Relaxed surfaces of MgTa2F12 (R-3)

Miller indices refer to the conventional cell with roughly a = 10.5 Å, c = 26.8 Å. A slab's termination, or an adsorbate's site, needn't be the most stable one. Unless it was free, the lattice is the bulk crystal's, which may come from another functional.

A (01-12) slab (96 F, 8 Mg and 16 Ta atoms), relaxed in r2SCAN with the first 52 atoms held:
120
Lattice="10.2064 0 0 0 10.8891 0 0 0 29.7014" pbc="T T F"
F 3.492 5.495 12.441
F 4.244 2.615 12.457
F 9.356 2.604 12.46
F 8.618 5.498 12.488
F 9.243 8.033 12.629
F 4.14 8.066 12.611
F 3.6 10.791 12.593
F 8.737 10.817 12.634
Ta 0.092 1.09 12.928
Ta 0 6.325 12.932
Mg 2.552 9.159 13.004
Mg 7.655 9.159 13.004
Ta 5.103 1.104 13.076
Ta 5.011 6.339 13.081
F 1.504 7.526 13.416
F 6.573 7.501 13.374
F 0.963 10.251 13.398
F 6.066 10.285 13.38
F 6.692 1.931 13.52
F 5.954 4.824 13.549
F 1.611 1.933 13.567
F 0.859 4.813 13.552
F 4.373 1.126 14.771
F 9.677 1.141 14.808
F 4.321 6.605 14.777
F 9.666 6.624 14.818
F 8.429 3.888 14.939
F 3.057 9.329 14.947
F 8.223 9.296 14.883
F 3.279 3.911 14.968
F 6.052 8.551 16.144
F 6.818 0.268 16.156
F 6.077 3.114 16.207
F 6.834 5.716 16.159
F 1.573 0.163 16.328
F 1.044 2.978 16.343
F 1.02 8.393 16.286
F 1.587 5.583 16.354
Ta 7.6 4.085 16.583
Mg 0 1.323 16.721
Ta 2.699 3.999 16.717
Mg 0 6.767 16.721
Ta 7.508 9.535 16.725
Ta 2.607 9.449 16.859
F 8.633 2.483 17.114
F 8.619 7.951 17.088
F 9.162 10.556 17.099
F 9.187 5.142 17.156
F 4.129 10.42 17.235
F 3.388 2.378 17.286
F 4.155 4.983 17.298
F 3.373 7.818 17.283
F 3.286 3.114 7.23
F 8.135 3.303 7.422
F 3.093 8.59 7.371
F 8.213 8.685 7.449
F 1.604 4.985 8.331
F 0.927 2.359 8.403
F 6.104 2.194 8.649
F 6.595 4.989 8.71
F 1.577 10.423 8.674
F 0.908 7.819 8.843
Ta 2.388 3.392 8.859
F 6.089 7.732 8.866
F 6.583 10.346 8.86
Ta 2.421 8.839 9.081
Ta 7.666 3.353 9.222
Ta 7.74 8.789 9.227
F 3.987 4.547 9.332
Mg 5.108 0.713 9.352
F 3.509 1.8 9.415
Mg 5.135 6.078 9.38
F 4.031 9.971 9.452
F 3.557 7.275 9.561
F 9.196 9.811 9.717
F 8.43 1.747 9.761
F 9.114 4.36 9.77
F 8.461 7.179 9.778
F 1.942 3.49 10.675
F 6.656 3.553 10.809
F 2.121 8.992 11.021
F 7.083 9.03 11.092
F 0.763 0.799 11.23
F 5.649 0.775 11.195
F 0.726 6.315 11.238
F 5.665 6.303 11.215
F 7.146 4.208 18.491
F 1.941 4.253 18.537
F 1.769 9.648 18.5
F 6.958 9.621 18.481
F 0.493 1.538 18.677
F 0.503 6.865 18.667
F 5.923 1.622 18.898
F 5.991 6.782 18.974
F 3.629 0.672 20.039
F 9.357 8.662 20.045
F 8.668 0.672 20.127
F 4.198 3.281 20.104
F 4.364 8.661 20.074
F 9.243 3.275 20.177
F 3.769 5.939 20.231
Mg 2.633 4.374 20.322
F 8.811 5.912 20.264
Mg 7.609 4.349 20.358
Ta 0.004 1.571 20.594
Ta 5.151 1.557 20.609
Ta 0.104 7.181 20.585
Ta 5.293 7.183 20.682
F 1.56 2.78 20.82
F 1.141 5.499 20.898
F 1.695 8.052 20.882
F 0.996 0.079 21.004
F 6.682 2.796 21.052
F 6.053 0.071 21.219
F 6.265 5.468 21.155
F 6.802 8.085 21.254
F 9.711 1.886 22.348
F 4.486 2.004 22.308
F 9.764 7.207 22.347
F 4.548 7.099 22.397

A (0001) slab (192 F, 16 Mg and 32 Ta atoms), relaxed in r2SCAN with the first 126 atoms held:
240
Lattice="10.2064 0 0 0 17.678 0 0 0 33.2138" pbc="T T F"
Mg 0 2.946 12.028
Mg 2.552 7.366 12.028
Mg 7.655 7.366 12.028
Mg 5.103 11.785 12.028
Mg 2.552 16.205 12.028
Mg 7.655 16.205 12.028
F 0.54 1.424 13.179
F 5.885 1.4 13.217
F 3.373 3.042 13.217
F 8.619 3.279 13.223
F 1.02 4.192 13.16
F 6.052 4.397 13.217
F 3.057 5.825 13.223
F 8.223 5.86 13.16
F 0.963 7.626 13.16
F 6.066 7.659 13.179
F 3.6 8.595 13.179
F 8.737 8.574 13.223
F 0.782 10.239 13.217
F 5.644 10.263 13.179
F 8.476 11.881 13.217
F 3.516 12.118 13.223
F 6.123 13.031 13.16
F 0.948 13.236 13.217
F 3.12 14.699 13.16
F 8.16 14.664 13.223
F 0.963 16.498 13.179
F 6.067 16.465 13.16
F 3.633 17.413 13.223
F 8.703 17.434 13.179
Ta 5.195 0.117 14.359
Ta 2.607 4.281 14.359
Ta 7.508 4.441 14.359
Ta 0.092 8.956 14.359
Ta 7.71 13.12 14.359
Ta 2.404 13.28 14.359
Ta 0 0 14.451
Ta 5.103 8.839 14.451
F 6.715 0.036 15.414
F 1.589 0.074 15.386
F 4.252 1.331 15.379
F 9.348 1.339 15.386
F 1.777 3.006 15.414
F 6.928 3.017 15.379
F 4.129 4.491 15.379
F 9.162 4.679 15.419
F 1.573 5.595 15.419
F 6.818 5.797 15.414
F 4.373 7.426 15.386
F 9.677 7.404 15.419
F 1.611 8.875 15.414
F 6.692 8.913 15.386
F 4.244 10.178 15.386
F 9.356 10.17 15.379
F 6.88 11.845 15.414
F 1.825 11.856 15.379
F 9.233 13.33 15.379
F 4.059 13.518 15.419
F 6.676 14.434 15.419
F 1.715 14.636 15.414
F 4.574 16.243 15.419
F 9.476 16.265 15.386
Mg 0 5.893 16.607
Mg 5.103 14.732 16.607
F 0.851 1.616 17.835
F 5.962 1.607 17.827
F 3.514 2.872 17.827
F 8.595 2.91 17.8
F 0.529 4.382 17.795
F 5.833 4.359 17.827
F 3.388 5.988 17.8
F 8.633 6.19 17.795
F 1.044 7.106 17.795
F 6.077 7.294 17.835
F 3.279 8.768 17.835
F 8.429 8.779 17.8
F 0.859 10.446 17.827
F 5.954 10.455 17.835
F 3.492 11.749 17.8
F 8.618 11.711 17.827
F 0.73 13.198 17.827
F 5.632 13.221 17.795
F 8.491 14.827 17.8
F 3.53 15.029 17.795
F 6.147 15.945 17.795
F 0.974 16.133 17.835
F 3.326 17.618 17.8
F 8.382 17.607 17.835
Ta 5.103 2.946 18.763
Ta 0 11.785 18.763
Ta 10.114 2.83 18.855
Ta 2.699 7.344 18.855
Ta 7.6 7.504 18.855
Ta 5.011 11.668 18.855
Ta 7.802 16.183 18.855
Ta 2.496 16.343 18.855
F 4.563 1.522 20.035
F 9.424 1.547 19.997
F 1.47 3.211 19.991
F 6.607 3.19 20.035
F 4.14 4.126 20.035
F 7.149 5.961 19.991
F 4.155 7.388 19.997
F 1.587 8.506 19.991
F 6.834 8.743 19.997
F 4.321 10.386 19.997
F 9.666 10.361 20.035
F 1.504 12.029 20.035
F 6.573 12.05 19.991
F 9.243 12.965 20.035
F 2.046 14.8 19.991
F 9.258 16.227 19.997
F 6.691 17.345 19.991
F 1.731 17.582 19.997
F 9.243 4.159 20.054
F 1.983 5.925 20.054
F 9.187 7.594 20.054
F 4.14 12.998 20.054
F 7.086 14.764 20.054
F 4.084 16.433 20.054
Mg 5.103 0 21.185
Mg 2.552 4.419 21.185
Mg 7.655 4.419 21.185
Mg 0 8.839 21.185
Mg 2.552 13.258 21.185
Mg 7.655 13.258 21.185
F 8.396 2.812 8.629
F 3.356 2.912 8.566
F 8.675 5.67 8.612
F 3.602 5.785 8.557
F 0.716 7.244 8.595
F 8.523 9.033 8.595
F 0.994 10.193 8.645
F 3.329 11.673 8.586
F 0.852 13.257 8.601
F 5.995 13.517 8.577
F 3.334 0.165 8.66
F 5.927 1.476 8.731
F 0.946 4.503 8.718
F 5.891 7.159 8.707
F 6.148 10.299 8.733
F 3.491 14.655 8.654
F 8.656 14.667 8.71
F 5.737 16.244 8.689
F 8.532 0.245 8.822
F 1.022 1.295 8.818
F 6.025 4.417 8.82
F 3.465 8.987 8.769
F 8.466 11.817 8.834
F 0.597 16.068 8.821
Ta 0.023 5.865 9.583
Ta 2.544 10.358 9.644
Ta 5.085 14.751 9.581
Ta 2.769 1.599 9.672
Ta 7.465 1.652 9.702
Ta 5.08 5.792 9.679
Ta 7.754 10.311 9.692
Ta 10.183 14.401 9.7
Mg 10.201 17.628 9.818
F 1.731 11.683 10.748
F 1.785 0.018 10.813
F 9.312 1.521 10.808
F 4.314 4.427 10.779
F 9.669 4.369 10.826
F 9.226 6.989 10.842
F 6.618 15.057 10.824
F 4.088 15.961 10.842
F 9.326 16.106 10.828
F 7.095 0.145 10.907
F 4.113 1.399 10.914
F 1.672 2.63 10.905
F 1.488 6.111 10.885
F 4.124 7.035 10.891
F 7.085 8.838 10.866
F 2.001 8.922 10.92
F 9.185 10.33 10.918
F 4.078 10.577 10.912
F 6.733 11.506 10.943
F 4.597 13.367 10.869
F 1.451 14.906 10.89
F 7.014 2.849 11.01
F 6.57 6.057 10.972
F 9.379 13.423 11.017
F 8.295 0.098 22.204
F 5.93 7.201 22.197
F 8.74 14.568 22.241
F 3.431 0.317 22.309
F 0.99 1.547 22.299
F 8.215 2.801 22.307
F 3.652 5.718 22.323
F 0.506 7.257 22.345
F 8.577 9.118 22.27
F 1.025 10.048 22.301
F 6.124 10.295 22.296
F 3.103 11.702 22.293
F 8.225 11.786 22.348
F 0.979 13.589 22.323
F 3.615 14.514 22.329
F 5.997 1.426 22.406
F 3.318 2.929 22.401
F 5.983 4.518 22.386
F 1.015 4.664 22.372
F 8.691 5.567 22.39
F 6.084 13.635 22.372
F 0.789 16.198 22.435
F 5.64 16.256 22.388
F 3.373 8.941 22.466
Mg 5.109 2.996 23.395
Ta 2.334 1.347 23.542
Ta 7.844 1.294 23.512
Ta 5.127 6.223 23.514
Ta 7.555 10.314 23.522
Ta 0.023 14.832 23.535
Ta 0.018 5.873 23.633
Ta 2.559 10.267 23.57
Ta 5.08 14.759 23.63
F 4.082 1.651 24.396
F 6.777 2.701 24.391
F 4.506 4.557 24.393
F 6.844 8.807 24.38
F 1.638 11.637 24.444
F 9.284 16.208 24.394
F 9.382 1.47 24.483
F 9.572 4.38 24.525
F 6.654 5.957 24.503
F 9.162 10.325 24.481
F 9.418 13.465 24.507
F 4.157 16.121 24.495
F 1.747 0.034 24.648
F 6.913 0.134 24.585
F 1.769 2.782 24.553
F 1.612 5.969 24.56
F 9.315 7.107 24.637
F 4.251 7.367 24.612
F 1.774 8.951 24.628
F 4.109 10.432 24.569
F 6.787 11.592 24.619
F 4.387 13.38 24.619
F 6.635 14.954 24.602
F 1.501 14.839 24.657

A (10-11) slab (96 F, 8 Mg and 16 Ta atoms), relaxed in r2SCAN with the first 70 atoms held:
120
Lattice="10.2064 0 0 -5.1032 9.6192 0 0 0 32.8051" pbc="T T F"
F 4.14 1.105 11.796
F 9.243 1.097 11.833
F 1.573 5.872 11.849
F 8.223 3.641 12.288
F 3.057 3.711 12.303
F -4.373 8.543 12.288
F 0.529 8.505 12.276
F 6.573 1.336 12.718
F 1.504 1.384 12.724
F -1.044 6.153 12.721
F 4.129 6.172 12.912
Ta 0 0.248 13.346
Ta -2.699 5.216 13.273
Ta 5.011 0.371 13.429
Ta 2.607 5.265 13.424
F 6.052 4.143 13.664
F -1.611 8.961 13.675
F 3.514 8.999 13.703
F 1.02 4.152 13.877
F -0.54 1.895 14.312
F 4.321 1.851 14.3
F -3.279 6.624 14.315
F 1.777 6.66 14.315
F -1.587 4.491 14.727
F -4.244 9.386 14.907
F 0.851 9.391 14.897
F 3.373 4.558 14.954
Mg 0 3.456 15.409
F 6.834 2.354 15.864
F -0.859 7.145 15.911
F 4.252 7.14 15.921
F 1.587 2.421 16.091
F 3.279 0.288 16.503
F 8.429 0.252 16.503
F 0.54 5.017 16.506
F 5.885 5.061 16.517
F -1.02 2.76 16.941
F 1.589 7.532 17.114
F -3.492 7.57 17.143
F 4.155 2.769 17.154
Ta 7.6 1.647 17.394
Ta 5.195 6.541 17.389
Ta 2.699 1.696 17.545
Ta 0 6.664 17.472
F 6.077 0.74 17.906
F 1.044 0.759 18.097
F -1.504 5.528 18.094
F 3.633 5.576 18.1
F 7.149 3.201 18.515
F 1.983 3.271 18.529
F -0.73 7.988 18.53
F 4.574 8.026 18.542
F 8.633 1.04 18.969
F 0.963 5.815 18.985
F 6.067 5.807 19.022
F 3.388 1.107 19.16
Mg 0 0 19.616
Mg -2.552 4.81 19.616
Mg 2.552 4.81 19.616
F 1.715 8.513 20.072
F -0.963 3.812 20.21
F 4.14 3.805 20.247
F -3.53 8.579 20.263
F 0.529 1.594 20.69
F 5.833 1.631 20.702
F 3.12 6.348 20.703
F -2.046 6.418 20.717
F 1.47 4.043 21.132
F 6.607 4.091 21.138
F 4.059 8.86 21.135
F 4.135 4.327 7.483
F -0.968 4.499 7.548
F 1.663 9.205 7.67
F -3.185 9.356 7.716
F 0.633 2.363 8.012
F 5.762 2.291 8.173
F 3.286 7.095 8.208
F -1.853 7.246 8.236
F 1.544 4.863 8.63
F 6.554 4.914 8.637
F 4.231 9.544 8.803
Ta 0.036 3.842 8.943
Ta 5.077 3.831 8.99
Ta 2.654 8.575 9.118
Ta -2.925 8.358 9.223
F 5.779 7.412 9.534
F 3.58 2.651 9.627
F -1.498 2.878 9.696
F 0.956 7.673 9.678
F 7.108 0.566 10.105
F -0.543 5.323 10.144
F 2.041 0.399 10.182
F 4.283 5.075 10.154
F 0.975 3.08 10.537
F 6.066 3.146 10.606
F -1.648 7.975 10.619
F 3.247 7.998 10.815
Mg 2.565 2.141 11.209
Mg 7.623 2.102 11.184
Mg 0.034 6.897 11.216
F 6.836 5.853 11.661
F -0.96 8.894 21.29
Ta 2.396 7.936 21.682
Ta 5.11 2.95 21.762
Ta -2.469 7.982 21.839
Ta -0.087 3.078 21.851
F 8.611 2.037 22.135
F 0.965 6.842 22.111
F 3.535 2.069 22.155
F 6.13 6.889 22.3
F -0.76 4.558 22.726
F 4.528 4.585 22.735
F 1.833 9.344 22.723
F -3.273 9.378 22.746
F 3.481 7.229 23.166
F 0.89 2.49 23.292
F 5.992 2.495 23.308
F -1.662 7.261 23.324
Mg 5.018 6.18 23.719
F 5.64 6.134 25.351

A (10-14) slab (96 F, 8 Mg and 16 Ta atoms), relaxed in r2SCAN with the first 46 atoms held:
120
Lattice="10.2064 0 0 0 14.9245 0 0 0 29.0771" pbc="T T F"
F 6.052 1.031 12.71
F 0.974 8.556 12.709
F 1.02 1.158 12.881
F 4.252 4.779 12.884
F 9.348 4.777 12.873
F 6.147 8.68 12.856
F 4.14 12.393 12.88
F 9.243 12.408 12.915
F 8.619 1.918 13.391
F 3.53 9.404 13.418
F 3.373 2.101 13.542
F 8.491 9.566 13.538
F 1.504 13.147 13.489
F 6.573 13.104 13.512
F 1.589 5.776 13.649
F 6.715 5.823 13.651
Ta 5.195 5.111 14.435
Ta 0 5.26 14.433
Mg 0 1.447 14.539
F 5.885 3.398 14.549
F 4.574 6.988 14.55
Mg 5.103 8.91 14.539
F 5.632 10.832 14.528
F 0.73 10.869 14.516
F 4.321 14.422 14.528
F 9.666 14.464 14.513
F 0.54 3.355 14.564
F 9.476 6.95 14.562
Ta 0 12.559 14.644
Ta 5.011 12.708 14.643
F 3.492 11.997 15.426
F 8.618 12.044 15.428
F 6.834 0.794 15.536
F 1.715 8.253 15.539
F 3.633 4.716 15.566
F 8.703 4.673 15.588
F 1.587 0.977 15.686
F 6.676 8.416 15.659
F 9.187 1.737 16.196
F 0.963 5.412 16.162
F 6.067 5.426 16.197
F 4.059 9.139 16.221
F 0.859 13.042 16.204
F 5.954 13.041 16.193
F 4.155 1.864 16.367
F 9.233 9.263 16.368
F 9.215 12.5 7.454
F 4.169 13.016 7.48
F 1.414 13.697 8.114
F 6.642 13.94 8.206
Ta 10.176 12.914 8.946
Ta 5.117 13.282 9.042
F 5.75 11.532 9.141
F 0.831 11.337 9.285
F 9.581 14.76 9.292
F 4.407 0.078 9.386
F 6.885 1.381 10.133
F 1.667 8.719 10.101
F 8.713 12.544 10.182
F 3.556 12.702 10.162
F 6.798 8.755 10.305
F 1.614 1.235 10.375
F 0.875 13.524 10.819
F 6.118 13.516 10.791
F 4.28 2.353 10.922
F 3.979 9.832 10.865
F 9.253 9.811 10.913
F 9.222 2.088 10.971
Mg 0.007 0.405 11.076
F 1.857 3.406 11.737
Ta 2.514 9.02 11.715
Ta 2.792 1.819 11.839
Ta 7.46 1.813 11.821
F 6.932 3.559 11.841
F 3.29 7.338 11.798
Ta 7.807 9.084 11.838
F 7.068 10.961 11.807
Mg 2.554 12.772 11.825
Mg 7.591 12.794 11.847
F 8.394 14.811 11.816
F 8.464 7.355 11.914
F 1.899 10.942 11.871
F 3.098 14.825 11.937
Ta 2.354 8.828 17.146
Ta 7.62 1.041 17.241
F 7.053 2.98 17.15
Mg 2.511 4.875 17.229
F 8.195 6.806 17.211
F 3.166 6.856 17.234
F 3.351 14.319 17.198
Ta 2.7 1.121 17.337
F 2.055 3.041 17.277
Mg 7.698 4.819 17.259
Ta 7.734 8.71 17.29
F 1.879 10.579 17.287
F 8.455 14.313 17.25
F 6.846 10.327 17.399
F 6.076 0.498 18.105
F 6.083 7.871 18.144
F 0.968 8.121 18.131
F 1.114 0.647 18.201
F 9.28 4.427 18.325
F 4.232 4.934 18.498
Mg 4.508 7.01 18.675
F 8.47 1.611 18.81
F 3.495 8.709 18.756
F 1.566 5.326 18.884
F 3.487 1.569 18.961
F 6.662 5.096 19.014
F 8.429 8.893 18.984
F 5.867 2.703 19.779
F 0.808 3.021 19.858
F 9.591 6.466 19.899
Ta 0.036 4.705 20.063
Ta 5.288 4.37 20.237
F 4.874 6.341 20.421
F 3.617 3.896 20.814
F 8.73 4.093 20.95
F 1.014 5.139 21.577
F 6.105 4.515 21.857
